Relaxed crystal structures

La3Ni4Si4 (Immm), relaxed in PBEsol:
{"group": "Immm", "cell": {"a": 4.07, "b": 4.142, "c": 23.393}, "sites": [["La", "2a", 0, 0, 0], ["La", "4j", 0.5, 0, 0.1498], ["Ni", "4i", 0, 0, 0.2484], ["Ni", "4j", 0.5, 0, 0.3997], ["Si", "4i", 0, 0, 0.4481], ["Si", "4j", 0.5, 0, 0.2986]]}
